Relaxed structures: P42/mnm TaO2(100) on Fm-3m Cu(110)

5 cells of TaO2(100) on 8 of Cu(110), with [010] along [1-10]; the film is strained by +2.0% and +0.1% in the plane and −1.5% along its normal. The learned potential PET-MAD placed the film on the substrate, for up to three pairs of terminations. DFT then relaxed up to 6 Å on each side of the interface, with the rest of the substrate held and the rest of the film rigid, and the same atoms of each slab alone.

The interface (80 Cu, 50 O and 25 Ta atoms), relaxed in r2SCAN+rVV10:
155
Lattice="5.0479 0 0 0 14.2775 0 0 0 38.4" pbc="T T F"
Cu 1.266 1.783 6.96
Cu 3.789 1.783 6.96
Cu 1.266 5.352 6.96
Cu 3.789 5.352 6.96
Cu 1.266 8.921 6.96
Cu 3.789 8.921 6.96
Cu 1.266 12.491 6.96
Cu 3.789 12.491 6.96
Cu 0.004 3.568 8.096
Cu 2.528 3.568 8.096
Cu 0.004 7.137 8.096
Cu 2.528 7.137 8.096
Cu 0.004 10.706 8.096
Cu 2.528 10.706 8.096
Cu 0.004 14.276 8.096
Cu 2.528 14.276 8.096
Cu 1.267 1.785 9.393
Cu 3.791 1.785 9.393
Cu 1.267 5.354 9.393
Cu 3.791 5.354 9.393
Cu 1.267 8.924 9.393
Cu 3.791 8.924 9.393
Cu 1.267 12.493 9.393
Cu 3.791 12.493 9.393
Cu 0.001 0 10.628
Cu 2.525 0 10.628
Cu 0.001 3.569 10.628
Cu 2.525 3.569 10.628
Cu 0.001 7.139 10.628
Cu 2.525 7.139 10.628
Cu 0.001 10.708 10.628
Cu 2.525 10.708 10.628
Cu 1.262 1.785 11.866
Cu 3.786 1.785 11.866
Cu 1.262 5.354 11.866
Cu 3.786 5.354 11.866
Cu 1.262 8.924 11.866
Cu 3.786 8.924 11.866
Cu 1.262 12.493 11.866
Cu 3.786 12.493 11.866
Cu 2.519 0.014 13.131
Cu 5.044 0.017 13.14
Cu 2.52 3.57 13.138
Cu 2.518 7.125 13.131
Cu 5.044 7.122 13.14
Cu 2.523 10.709 13.108
Cu 5.046 10.709 13.129
Cu 5.046 3.57 13.15
Cu 3.781 8.91 14.35
Cu 1.253 1.786 14.404
Cu 3.778 1.791 14.401
Cu 3.777 5.349 14.401
Cu 1.254 5.353 14.405
Cu 1.255 8.91 14.372
Cu 1.255 12.507 14.374
Cu 3.781 12.507 14.353
Cu 2.502 3.571 15.635
Cu 2.518 7.144 15.643
Cu 2.515 10.709 15.56
Cu 5.036 10.71 15.612
Cu 2.518 14.273 15.642
Cu 5.034 3.572 15.68
Cu 5.038 7.143 15.66
Cu 5.038 14.271 15.662
Cu 3.76 8.956 16.832
Cu 3.758 12.46 16.841
Cu 1.254 1.724 16.948
Cu 1.266 8.968 16.882
Cu 1.269 12.448 16.89
Cu 3.767 1.714 16.96
Cu 1.254 5.42 16.956
Cu 3.765 5.429 16.967
Cu 2.547 3.57 17.998
Cu 5.016 3.569 18.081
Cu 4.986 7.313 18.114
Cu 2.571 10.7 18.052
Cu 5.015 10.706 18.056
Cu 4.988 14.11 18.116
Cu 2.475 7.264 18.182
Cu 2.478 14.169 18.175
O 0.476 2.258 19.718
O 0.465 4.882 19.728
O 0.069 8.044 19.973
Ta 1.649 9.3 20.044
O 0.289 10.721 19.961
Ta 1.667 12.149 20.023
O 0.057 13.375 19.972
Ta 1.199 0.583 20.47
Ta 1.197 6.549 20.462
Ta 1.171 3.565 20.934
O 2.48 10.716 21.302
O 2.397 2.086 21.441
O 2.391 5.057 21.438
O 2.356 7.904 21.45
O 2.365 13.516 21.454
O 4.879 0.704 21.98
O 4.877 6.442 21.976
O 4.786 3.572 22.118
O 4.729 9.285 22.249
O 4.729 12.14 22.256
Ta 3.726 10.712 22.896
Ta 3.697 2.027 23.038
Ta 3.696 5.12 23.035
Ta 3.66 7.753 22.99
Ta 3.662 13.672 22.995
O 2.492 0.739 24.029
O 2.524 3.573 23.952
O 2.495 6.405 24.029
O 2.578 9.288 24.002
O 2.578 12.137 24.003
O 0.014 2.164 24.438
O 0.015 4.985 24.436
O 0.005 7.847 24.475
O 0.023 10.713 24.495
O 0.004 13.577 24.479
Ta 1.139 0.72 25.434
Ta 1.139 3.575 25.434
Ta 1.139 6.431 25.434
Ta 1.139 9.286 25.434
Ta 1.139 12.142 25.434
O 2.205 2.147 26.524
O 2.205 5.003 26.524
O 2.205 7.858 26.524
O 2.205 10.714 26.524
O 2.205 13.569 26.524
O 4.777 0.713 26.865
O 4.777 3.568 26.865
O 4.777 6.424 26.865
O 4.777 9.279 26.865
O 4.777 12.135 26.865
Ta 3.643 2.142 27.862
Ta 3.643 4.998 27.862
Ta 3.643 7.853 27.862
Ta 3.643 10.709 27.862
Ta 3.643 13.564 27.862
O 2.556 0.715 28.977
O 2.556 3.57 28.977
O 2.556 6.426 28.977
O 2.556 9.281 28.977
O 2.556 12.137 28.977
O 4.946 2.149 29.442
O 4.946 5.005 29.442
O 4.946 7.861 29.442
O 4.946 10.716 29.442
O 4.946 13.571 29.442
Ta 1.122 0.723 30.232
Ta 1.122 3.579 30.232
Ta 1.122 6.434 30.232
Ta 1.122 9.29 30.232
Ta 1.122 12.145 30.232
O 1.454 2.149 31.502
O 1.454 5.005 31.502
O 1.454 7.861 31.502
O 1.454 10.716 31.502
O 1.454 13.572 31.502

The strained slab of P42/mnm TaO2(100) alone (50 O and 25 Ta atoms), relaxed in r2SCAN+rVV10:
75
Lattice="5.0479 0 0 0 14.2775 0 0 0 25.6" pbc="T T F"
O 1.171 7.832 6.542
O 0.441 4.976 6.955
O 0.428 10.716 6.956
O 1.105 13.618 7.036
O 0.743 2.038 7.133
Ta 1.128 6.55 7.988
Ta 1.127 9.143 7.957
Ta 0.962 3.61 8.104
Ta 0.963 12.083 8.117
Ta 1.56 0.694 8.433
O 2.269 5.036 8.836
O 2.405 7.857 8.845
O 2.245 10.681 8.814
O 2.42 2.44 8.882
O 4.753 6.413 9.3
O 4.76 9.313 9.28
O 4.561 12.165 9.323
O 2.108 13.234 9.279
O 5.045 0.722 9.447
O 4.705 3.608 9.447
Ta 3.658 2.016 10.428
Ta 3.689 7.882 10.414
Ta 3.608 10.594 10.45
Ta 3.606 5.14 10.456
Ta 3.643 13.709 10.457
O 2.589 3.609 11.403
O 2.505 6.464 11.439
O 2.511 9.278 11.454
O 2.638 12.066 11.509
O 2.574 0.741 11.6
O 0.046 2.154 11.807
O 5.047 5.001 11.797
O 0.054 7.859 11.811
O 0.044 10.726 11.752
O 0.068 13.559 11.798
Ta 1.103 0.722 12.873
Ta 1.103 3.577 12.873
Ta 1.103 6.433 12.873
Ta 1.103 9.288 12.873
Ta 1.103 12.144 12.873
O 2.169 2.149 13.963
O 2.169 5.005 13.963
O 2.169 7.86 13.963
O 2.169 10.716 13.963
O 2.169 13.571 13.963
O 4.741 0.715 14.304
O 4.741 3.57 14.304
O 4.741 6.426 14.304
O 4.741 9.281 14.304
O 4.741 12.137 14.304
Ta 3.608 2.144 15.301
Ta 3.608 5 15.301
Ta 3.608 7.855 15.301
Ta 3.608 10.711 15.301
Ta 3.608 13.566 15.301
O 2.52 0.716 16.416
O 2.52 3.572 16.416
O 2.52 6.427 16.416
O 2.52 9.283 16.416
O 2.52 12.139 16.416
O 4.91 2.151 16.881
O 4.91 5.007 16.881
O 4.91 7.862 16.881
O 4.91 10.718 16.881
O 4.91 13.573 16.881
Ta 1.087 0.725 17.671
Ta 1.087 3.581 17.671
Ta 1.087 6.436 17.671
Ta 1.087 9.292 17.671
Ta 1.087 12.147 17.671
O 1.418 2.151 18.941
O 1.418 5.007 18.941
O 1.418 7.862 18.941
O 1.418 10.718 18.941
O 1.418 13.573 18.941
